Relaxed structures from a DFT study of the gas-phase ligand exchange WOF4 + AlH(CH3)2 → WH(O)F3 + Al(CH3)2F

They can include metastable forms and fragments. Learned potentials proposed many of the starting structures.

The products' complex (1 Al, 2 C, 4 F, 7 H, 1 O and 1 W atoms, singlet), relaxed in ωB97X-D3(BJ):
16
pbc="F F F"
W 1.159 -0.441 2.006
F 0.848 0.941 0.526
F -0.276 -1.212 0.52
F 2.345 -1.251 0.851
F -0.402 0.176 2.765
O 2.244 0.116 3.147
Al -0.39 0.134 -0.661
C 0.58 -0.293 -2.282
H 1.547 -0.776 -2.063
H 0.786 0.608 -2.885
H 0.007 -0.983 -2.925
C -2.064 1.087 -0.458
H -2.902 0.534 -0.916
H -2.317 1.244 0.604
H -2.031 2.077 -0.943
H 0.865 -1.96 2.715

The products' complex (1 Al, 2 C, 4 F, 7 H, 1 O and 1 W atoms, singlet), relaxed in ωB97X-V:
16
pbc="F F F"
W 1.17 -0.443 2.023
F 0.849 0.928 0.535
F -0.267 -1.205 0.523
F 2.354 -1.256 0.872
F -0.392 0.173 2.779
O 2.254 0.116 3.166
Al -0.398 0.132 -0.672
C 0.576 -0.292 -2.295
H 1.543 -0.776 -2.078
H 0.783 0.611 -2.897
H 0.004 -0.98 -2.942
C -2.072 1.089 -0.466
H -2.912 0.539 -0.927
H -2.327 1.245 0.596
H -2.038 2.082 -0.949
H 0.872 -1.962 2.731

An intermediate (1 Al, 2 C, 4 F, 7 H, 1 O and 1 W atoms, singlet), relaxed in ωB97X-D3(BJ):
16
pbc="F F F"
W -0.414 -0.891 -2.062
F -1.809 -0.32 -3.138
F -1.494 -1.943 -0.99
F 0.687 0.528 -2.501
F -1.187 0.668 -0.631
O 0.397 -2.105 -2.875
Al -0.006 0.408 0.66
C -0.71 -0.649 2.121
H -1.447 -1.389 1.773
H -1.206 -0.007 2.869
H 0.094 -1.191 2.647
C 1.401 1.737 0.667
H 2.293 1.378 1.205
H 1.068 2.659 1.176
H 1.707 2.015 -0.354
H 0.626 -0.898 -0.568

An intermediate (1 Al, 2 C, 4 F, 7 H, 1 O and 1 W atoms, singlet), relaxed in ωB97X-V:
16
pbc="F F F"
W -0.418 -0.893 -2.071
F -1.821 -0.305 -3.127
F -1.494 -1.95 -1.001
F 0.684 0.524 -2.514
F -1.167 0.645 -0.637
O 0.38 -2.104 -2.901
Al 0.003 0.406 0.671
C -0.711 -0.647 2.132
H -1.419 -1.416 1.78
H -1.248 -0.006 2.854
H 0.091 -1.157 2.694
C 1.407 1.741 0.672
H 2.302 1.389 1.213
H 1.07 2.665 1.177
H 1.713 2.018 -0.35
H 0.627 -0.91 -0.59

The reactants' complex (1 Al, 2 C, 4 F, 7 H, 1 O and 1 W atoms, singlet), relaxed in ωB97X-D3(BJ):
16
pbc="F F F"
W -0.307 2.042 -0.356
F 1.241 3.059 -0.099
F -1.463 3.406 -0.839
F 0.286 1.831 -2.093
F -0.62 2.315 1.443
O -1.276 0.565 -0.402
Al -0.057 -0.756 0.089
C -0.302 -1.3 1.932
H 0.617 -1.748 2.347
H -1.098 -2.059 2.019
H -0.581 -0.449 2.574
C 0.56 -1.761 -1.449
H 1.535 -2.239 -1.255
H -0.149 -2.566 -1.708
H 0.672 -1.118 -2.337
H 0.941 0.777 0.135
